Relaxed surfaces of Sm2O3 (Ia-3)

Miller indices refer to the conventional cell with roughly a = 10.8 Å. A slab's termination, or an adsorbate's site, needn't be the most stable one. Unless it was free, the lattice is the bulk crystal's, which may come from another functional.

A (111) slab (96 O and 64 Sm atoms), relaxed in PBEsol:
160
Lattice="15.3712 0 0 7.6856 13.3118 0 0 0 27.0004" pbc="T T F"
O 5.824 3.354 7.804
O 9.554 3.367 7.804
O 7.678 6.59 7.804
O 7.904 0.036 8.124
O 3.765 6.449 8.124
O 11.388 6.827 8.124
O 17.397 3.562 8.298
O 15.552 6.718 8.289
O 9.758 9.776 8.298
O 13.413 9.796 8.289
O 17.148 10.109 8.289
O 18.959 13.285 8.298
Sm 7.686 4.437 8.535
Sm 13.441 7.524 8.646
Sm 17.506 7.878 8.646
Sm 15.167 11.221 8.646
Sm 6.1 1.315 8.7
Sm 11.182 4.625 8.7
Sm 5.775 7.371 8.7
Sm 9.605 1.384 8.871
Sm 4.082 4.302 8.871
Sm 15.473 4.517 8.893
Sm 9.37 7.626 8.871
Sm 11.546 10.965 8.893
Sm 19.094 11.142 8.893
Sm 13.136 0.93 9.131
Sm 1.923 1.47 9.131
Sm 7.997 10.911 9.131
O 15.074 2.169 9.292
O 21.327 11.97 9.292
O 9.713 12.485 9.292
O 13.332 5.23 9.524
O 19.548 8.931 9.524
O 13.234 12.463 9.524
O 4.073 1.94 9.68
O 11.654 2.557 9.68
O 7.33 8.815 9.68
O 7.607 2.389 9.878
O 9.499 5.394 9.878
O 5.95 5.529 9.878
O 17.143 7.76 10.866
O 13.52 7.897 10.866
O 15.451 10.966 10.866
O 15.701 4.503 11.109
O 11.421 10.775 11.109
O 18.992 11.346 11.109
O 9.768 0.848 11.23
O 3.536 4.429 11.23
O 9.753 8.036 11.23
O 13.35 0.848 11.365
O 1.745 1.326 11.365
O 7.962 11.138 11.365
Sm 15.075 2.368 11.747
Sm 13.678 5.679 11.729
Sm 18.985 9.007 11.729
Sm 13.45 11.939 11.729
Sm 21.154 11.872 11.747
Sm 9.884 12.384 11.747
Sm 11.468 2.227 11.936
Sm 3.881 2.267 11.936
Sm 7.708 8.818 11.936
Sm 15.371 8.875 11.931
Sm 7.943 2.101 12.102
Sm 5.534 5.382 12.102
Sm 9.58 5.828 12.102
Sm 17.338 5.825 12.121
Sm 11.747 8.696 12.121
Sm 17.029 12.102 12.121
O 5.918 3.151 12.497
O 9.683 3.55 12.497
O 7.456 6.611 12.497
O 4.145 0.012 12.642
O 13.288 3.584 12.642
O 5.624 9.716 12.642
O 11.745 6.415 12.727
O 19.314 6.964 12.727
O 15.054 13.245 12.727
O 15.293 6.797 13.003
O 17.209 9.846 13.003
O 13.611 9.981 13.003
O 15.449 2.077 13.998
O 9.446 12.206 13.998
O 21.219 12.34 13.998
O 11.428 1.91 14.273
O 3.626 2.46 14.273
O 8.003 8.942 14.273
O 17.454 5.291 14.359
O 11.226 8.862 14.359
O 17.433 12.47 14.359
O 7.916 2.264 14.503
O 5.688 5.325 14.503
O 9.453 5.723 14.503
Sm 3.624 0.178 14.879
Sm 5.791 3.047 14.899
Sm 13.405 3.049 14.879
Sm 9.837 3.492 14.899
Sm 7.428 6.773 14.899
Sm 6.028 10.084 14.879
Sm 0 0 15.069
Sm 7.663 0.057 15.064
Sm 3.903 6.647 15.064
Sm 11.491 6.608 15.064
Sm 17.064 3.196 15.271
Sm 15.667 6.506 15.253
Sm 13.172 9.803 15.253
Sm 9.607 10.248 15.271
Sm 17.274 10.315 15.253
Sm 19.443 13.18 15.271
O 13.626 7.548 15.636
O 17.392 8.027 15.636
O 15.095 11.049 15.636
O 5.618 0.839 15.771
O 11.836 4.446 15.771
O 5.603 8.027 15.771
O 15.042 4.371 15.891
O 19.436 10.841 15.891
O 11.636 11.412 15.891
O 1.851 0.977 16.134
O 13.599 1.115 16.134
O 7.606 11.22 16.134
O 9.421 3.345 17.122
O 5.872 3.481 17.122
O 7.764 6.486 17.122
O 8.042 0.06 17.32
O 3.717 6.318 17.32
O 11.298 6.934 17.32
O 17.411 3.645 17.476
O 9.822 9.723 17.476
O 18.88 13.256 17.476
O 15.669 6.705 17.708
O 13.344 9.702 17.708
O 17.101 10.217 17.708
Sm 13.448 7.404 17.87
Sm 17.606 7.944 17.87
Sm 15.059 11.275 17.87
Sm 6.001 1.249 18.129
Sm 15.269 4.358 18.108
Sm 11.289 4.573 18.129
Sm 5.766 7.49 18.129
Sm 19.334 11.045 18.108
Sm 11.51 11.221 18.108
Sm 9.597 1.504 18.301
Sm 4.189 4.249 18.301
Sm 9.271 7.559 18.301
Sm 13.237 0.996 18.354
Sm 1.93 1.351 18.354
Sm 7.89 10.965 18.354
Sm 7.686 4.437 18.465
O 15.191 2.156 18.711
O 13.345 5.312 18.703
O 19.469 8.901 18.703
O 21.28 12.077 18.711
O 9.643 12.39 18.711
O 13.299 12.41 18.703
O 3.983 2.048 18.877
O 11.606 2.426 18.877
O 7.467 8.838 18.877
O 7.693 2.284 19.196
O 5.817 5.508 19.196
O 9.547 5.52 19.196

A (110) slab (48 O and 32 Sm atoms), relaxed in PBEsol with the first 33 atoms held:
80
Lattice="9.4129 0 0 -3.1376 8.8746 0 0 0 29.4647" pbc="T T F"
Sm -0.198 3.048 11.815
Sm 2.939 7.485 11.815
O 5.721 0.894 11.888
O 6.976 3.595 11.978
O 3.838 5.273 11.965
Sm 3.336 0.969 12.058
O 0.701 4.445 13.425
O 7.095 6.424 13.515
Sm -2.939 8.734 13.494
O 3.957 2.527 13.647
Sm 6.275 2.219 13.737
Sm 0 6.656 13.737
O 8.594 1.91 13.827
Sm 2.939 4.577 13.98
O 2.318 6.888 13.959
O -0.701 8.867 14.049
Sm -0.198 3.468 15.416
O 5.575 0.843 15.496
O 5.575 8.039 15.509
O 6.829 3.543 15.586
Sm 3.336 1.39 15.658
O 4.201 5.401 15.731
Sm 6.473 5.827 15.658
O 2.074 3.318 15.821
O -0.554 5.717 15.808
Sm 3.336 7.625 15.901
O 2.318 0.077 17.267
Sm 6.473 2.079 17.337
O -0.554 2.263 17.357
O 2.074 6.52 17.49
Sm 0 0 17.58
Sm 3.138 4.437 17.58
O 4.201 2.354 17.669
O 2.537 3.58 7.861
O -0.856 5.129 7.913
Sm 2.916 8.005 7.882
O 0.667 8.03 7.965
Sm 3.348 1.429 8.105
Sm 6.488 5.84 8.143
O 5.153 7.64 8.13
O 5.751 1.212 8.221
O 1.193 1.084 8.301
Sm 0.329 3.232 8.296
O 5.484 4.519 9.55
Sm 0.178 6.537 9.538
O 2.59 6.737 9.658
Sm 9.366 0.044 9.796
O 8.364 2.122 9.813
Sm 3.161 4.456 9.85
O -2.112 6.787 9.948
Sm 6.118 2.358 10.145
O 3.72 2.207 10.158
O 0.87 4.341 10.173
Sm 6.064 5.704 11.614
O 0.533 7.573 11.635
O 1.052 1.117 11.657
O 5.205 7.897 11.758
O 6.832 6.612 17.817
Sm -0.21 6.812 17.783
O 3.946 8.786 17.894
Sm 2.963 1.292 19.278
O 6.854 3.205 19.342
O 2.086 3.467 19.392
O 4.211 5.533 19.38
Sm -0.178 3.083 19.516
O 0.678 0.866 19.634
O -0.554 5.389 19.623
Sm 2.948 7.459 19.584
O 0.693 8.023 19.674
Sm 6.475 5.498 19.902
O 7.094 0.037 20.985
O 4.044 2.021 21.084
Sm 3.429 4.293 21.116
Sm 6.295 2.297 21.285
Sm 0.027 6.705 21.254
O -2.21 7.161 21.333
O 2.143 6.115 21.413
Sm 9.156 0.235 21.5
O -0.783 2.416 21.591
O 5.584 4.377 21.655
